Relaxed point defects in Ca2Zr3Ge4 (P21/c)

Each is one defect in a periodic cell, named by the atoms that it adds and removes. Nearby atoms may have rearranged, and its site needn't be the most stable one. Unless it was free, the lattice is the bulk crystal's, which may come from another functional.

One Ca vacancy (Ca11Ge24Zr18), relaxed in PBEsol:
53
Lattice="2.3546 7.4154 -6.8225 7.4122 -7.4154 0.0857 -2.703 0 -13.7307" pbc="T T T"
Zr 4.59 1.309 -18.781
Zr 0.919 4.986 -18.79
Ge 6.854 -0.229 -17.991
Ge 2.439 2.738 -18.024
Ca -0.307 2.426 -16.646
Ge 4.949 0.261 -16.18
Ge 1.91 4.667 -16.161
Zr 3.425 2.391 -15.379
Zr 7.163 -1.317 -15.339
Ge 1.312 0.932 -14.584
Ge 5.63 -3.422 -14.501
Ca 3.471 -1.258 -14.105
Zr 0.999 -3.699 -13.682
Zr 0.975 3.685 -13.679
Ca 5.95 1.254 -13.173
Ge 3.756 3.436 -12.758
Ge 0.732 6.435 -12.773
Ge 3.771 -3.988 -12.743
Ge 0.739 -0.98 -12.736
Zr 2.239 1.298 -11.962
Zr 5.99 -2.409 -11.898
Ge 0.066 2.73 -11.244
Ge 4.487 -0.265 -11.111
Ca 2.306 -2.457 -10.687
Ca 2.293 4.954 -10.705
Zr -0.202 0.011 -10.313
Zr 7.241 0.004 -10.19
Ca 4.774 -4.959 -9.798
Ca 4.769 2.456 -9.76
Ge 6.993 -2.73 -9.253
Ge 2.582 0.272 -9.33
Zr 1.061 2.403 -8.577
Zr 4.82 -1.3 -8.483
Ge 6.319 -6.452 -7.727
Ge 3.306 -3.445 -7.714
Ge 6.338 0.97 -7.702
Ge 3.293 3.996 -7.715
Ca 1.115 -1.26 -7.29
Ca 8.586 -1.186 -7.175
Zr 6.059 -3.704 -6.784
Ca 3.583 1.266 -6.36
Ge 1.391 3.455 -5.947
Ge 5.801 -0.967 -5.846
Zr -0.116 1.302 -5.184
Zr 3.646 -2.41 -5.083
Ge 5.157 -4.675 -4.279
Ge 2.124 -0.282 -4.315
Ca 7.345 -2.452 -3.788
Zr 4.859 0 -3.359
Ge 0.205 0.254 -2.616
Ge 4.594 -2.73 -2.433
Zr 6.164 -5.03 -1.621
Zr 2.433 -1.245 -1.627

One Zr vacancy (Ca12Ge24Zr17), relaxed in PBEsol:
53
Lattice="2.3546 7.4154 -6.8225 7.4122 -7.4154 0.0857 -2.703 0 -13.7307" pbc="T T T"
Zr 3.354 3.712 -20.496
Zr 4.601 1.316 -18.809
Zr 0.94 5.062 -18.767
Ge 6.686 -0.354 -18.01
Ge 2.433 2.737 -18.022
Ca -0.33 2.41 -16.662
Ge 4.944 0.24 -16.178
Ge 1.825 4.508 -16.195
Zr 7.233 -1.287 -15.412
Zr 3.422 2.368 -15.387
Ge 1.263 0.952 -14.586
Ge 5.678 -3.415 -14.517
Ca 3.467 -1.25 -14.105
Zr 1.003 3.708 -13.688
Ca -1.435 1.257 -13.158
Ca 5.951 1.25 -13.186
Ge 0.736 -0.957 -12.813
Ge 3.74 3.415 -12.773
Ge 0.743 6.463 -12.79
Ge 3.762 -3.954 -12.727
Zr 5.997 -2.368 -11.903
Zr 2.186 1.287 -11.878
Ge 0.181 2.908 -11.181
Ge 4.475 -0.24 -11.112
Ca 2.232 -2.373 -10.69
Ca 2.336 5.006 -10.714
Zr 7.256 0.013 -10.192
Ca 4.832 -5.042 -9.778
Ca 4.804 2.493 -9.763
Ge 6.985 -2.737 -9.268
Ge 2.732 0.354 -9.28
Zr 1.066 2.353 -8.609
Zr 4.817 -1.316 -8.481
Ge 6.328 -6.458 -7.655
Ge 3.301 -3.462 -7.741
Ge 6.329 0.97 -7.706
Ge 3.296 3.968 -7.69
Ca 1.087 -1.257 -7.395
Ca 8.53 -1.255 -7.203
Zr 6.064 -3.712 -6.794
Ca 3.591 1.255 -6.356
Ge 1.413 3.447 -5.955
Ge 5.793 -0.97 -5.853
Zr -0.083 1.311 -5.153
Zr 3.628 -2.409 -5.102
Ge 5.161 -4.676 -4.29
Ge 2.141 -0.268 -4.305
Ca 7.317 -2.493 -3.796
Zr 4.865 -0.013 -3.367
Ge 0.213 0.268 -2.517
Ge 4.606 -2.739 -2.447
Zr 2.437 -1.311 -1.669
Zr 6.139 -5.006 -1.635

One Ge vacancy (Ca12Ge23Zr18), relaxed in PBEsol:
53
Lattice="2.3546 7.4154 -6.8225 7.4122 -7.4154 0.0857 -2.703 0 -13.7307" pbc="T T T"
Zr 4.595 1.308 -18.827
Zr 0.945 5.011 -18.81
Ge 6.835 -0.27 -17.952
Ge 2.445 2.737 -18.022
Ca -0.281 2.448 -16.674
Ge 4.94 0.261 -16.199
Ge 1.919 4.675 -16.164
Zr 3.428 2.396 -15.378
Zr 7.165 -1.298 -15.309
Ge 1.282 0.956 -14.605
Ge 5.662 -3.434 -14.541
Ca 3.467 -1.284 -14.176
Zr 1.005 -3.708 -13.687
Zr 1.003 3.692 -13.676
Ca -1.464 1.259 -13.268
Ca 5.938 1.241 -13.176
Ge 0.753 -0.972 -12.754
Ge 0.733 6.465 -12.759
Ge 3.766 -3.945 -12.726
Ge 3.747 3.412 -12.739
Zr 6.054 -2.432 -11.925
Zr 2.23 1.279 -11.942
Ge 0.099 2.735 -11.2
Ca 2.304 -2.437 -10.666
Ca 2.292 4.958 -10.687
Zr -0.168 -0.003 -10.268
Zr 7.309 -0.005 -10.166
Ca 4.765 -4.96 -9.784
Ca 4.755 2.432 -9.766
Ge 6.939 -2.691 -9.265
Ge 2.584 0.299 -9.34
Zr 4.762 -1.238 -8.51
Zr 1.042 2.406 -8.542
Ge 6.299 -6.439 -7.704
Ge 3.317 -3.441 -7.715
Ge 6.312 0.989 -7.729
Ge 3.297 3.975 -7.71
Ca 1.115 -1.255 -7.278
Ca 8.527 -1.249 -7.19
Zr 6.044 -3.696 -6.789
Ca 3.587 1.264 -6.353
Ge 5.779 -0.971 -5.872
Ge 1.406 3.445 -5.921
Zr -0.102 1.314 -5.156
Zr 3.629 -2.408 -5.081
Ge 5.135 -4.689 -4.3
Ge 2.128 -0.263 -4.298
Ca 7.344 -2.449 -3.801
Zr 4.879 0.005 -3.379
Ge 4.6 -2.754 -2.456
Ge 0.239 0.265 -2.511
Zr 2.464 -1.306 -1.664
Zr 6.134 -5.002 -1.648
